Relaxed structures from a DFT study of these cases:
- RuO4 adsorbed on amorphous Si2N2O with 1.7 NH2, 3.4 OH and 3.4 NH per nm²
- the reaction O-H* + RuO4 → O-RuO3(OH)* on amorphous Si2N2O with 1.7 NH2, 3.4 OH and 3.4 NH per nm²
- the reaction N-H* + RuO4 → N-RuO3(OH)* on amorphous Si2N2O with 1.7 NH2, 3.4 OH and 3.4 NH per nm²

They can include metastable forms and reference structures, such as a clean host or a free molecule. Learned potentials proposed many of the starting structures, and made any amorphous part.

A slab (H24N38O18Si35), relaxed in r2SCAN+rVV10 with the first 43 atoms held:
115
Lattice="10.922 0 0 0.0679 10.7905 0 0 0 30" pbc="T T F"
H 0.708 9.594 6
H 10.115 7.177 6.79
N 0.896 10.101 6.853
H 7.608 5.787 6.981
H 4.85 7.588 7.139
H 3.106 3.447 7.18
H 0.412 4.178 7.15
H 6.426 8.573 7.28
H 3.903 5.499 7.486
H 7.761 3.693 7.649
O 9.733 1.228 7.785
H 4.053 0.94 7.923
N 7.094 8.241 7.956
Si 10.594 10.637 7.956
N 2.712 3.195 8.079
Si 4.576 6.609 8.206
Si 7.427 6.565 8.23
Si 10.137 7.73 8.165
N 9.49 9.339 8.226
N 7.232 0.273 8.261
Si 1.631 9.395 8.302
H 3.095 9.39 8.338
N 7.762 3.068 8.436
Si 1.142 3.917 8.402
H 6.286 0.528 8.525
Si 8.35 1.5 8.583
N 0.922 7.84 8.628
Si 3.59 1.934 8.909
Si 7.85 9.495 8.861
N 6.018 6.035 9.082
N 8.939 6.819 9.06
N 0.775 10.541 9.269
N 3.588 7.161 9.469
O 0.424 2.97 9.571
N 1.164 5.246 9.554
Si 1.85 6.815 9.665
O 4.874 2.335 9.835
O 2.588 1.441 10.069
Si 8.107 3.356 10.133
N 8.503 1.684 10.304
N 9.365 4.446 10.44
Si 9.002 6.091 10.548
Si 0.161 4.258 10.594
Si 1.458 0.439 10.609
N 7.653 9.66 10.609
Si 6.163 5.466 10.73
N 6.687 3.828 10.953
Si 3.831 7.171 11.188
Si 7.768 0.538 11.257
Si 5.567 2.568 11.288
O 10.336 6.609 11.291
N 2.1 7.253 11.347
O 2.449 10.031 11.268
N 7.523 6.308 11.392
O 4.795 5.887 11.497
N 0.435 1.039 11.89
N 6.268 1.112 11.971
O 4.387 8.366 12.143
Si 1.805 8.778 12.068
N 0.135 9.108 12.079
O 4.593 3.362 12.293
N 0.419 4.021 12.321
Si 7.959 9.206 12.314
N 8.797 10.726 12.537
Si 10.424 7.638 12.555
Si 10.465 10.613 12.685
Si 0.833 2.422 12.867
Si 8.008 6.41 13.036
N 8.824 7.915 12.974
N 2.451 2.236 13.334
Si 5.913 0.172 13.441
N 6.624 9.329 13.399
Si 3.687 3.372 13.604
Si 10.742 5.072 13.719
N 0.363 6.74 13.707
N 2.307 8.674 13.719
Si 3.98 8.971 13.658
N 4.301 10.68 13.741
N 8.981 5.154 13.766
O 3.2 4.822 14.113
O 10.899 2.149 14.26
N 6.868 6.455 14.292
O 10.71 10.473 14.317
Si 3.245 1.126 14.408
O 6.592 0.962 14.719
Si 6.443 8.098 14.692
O 6.814 3.685 14.809
Si 1.375 7.668 14.781
N 4.384 2.41 14.871
Si 7.684 5.055 14.986
N 4.776 8.217 14.955
N 0.627 4.562 15.145
Si 0.334 0.884 15.228
Si 6.038 2.361 15.362
H 4.251 7.472 15.409
N 2.017 0.666 15.511
Si 2.258 5.009 15.467
H 10.789 9.091 15.521
H 0.339 3.694 15.565
N 2.357 6.678 15.784
O 0.515 8.485 15.905
O 7.398 8.477 15.971
H 7.463 9.418 16.157
H 2.278 10.71 16.171
H 3.374 3.39 16.459
N 8.046 5.246 16.625
O 10.515 1.002 16.664
H 9.555 1.057 16.657
O 2.824 4.145 16.719
H 2.208 6.912 16.76
H 8.46 6.122 16.915
N 6.371 2.288 17.034
H 8.416 4.472 17.155
H 6.02 1.51 17.574
H 6.28 3.143 17.566
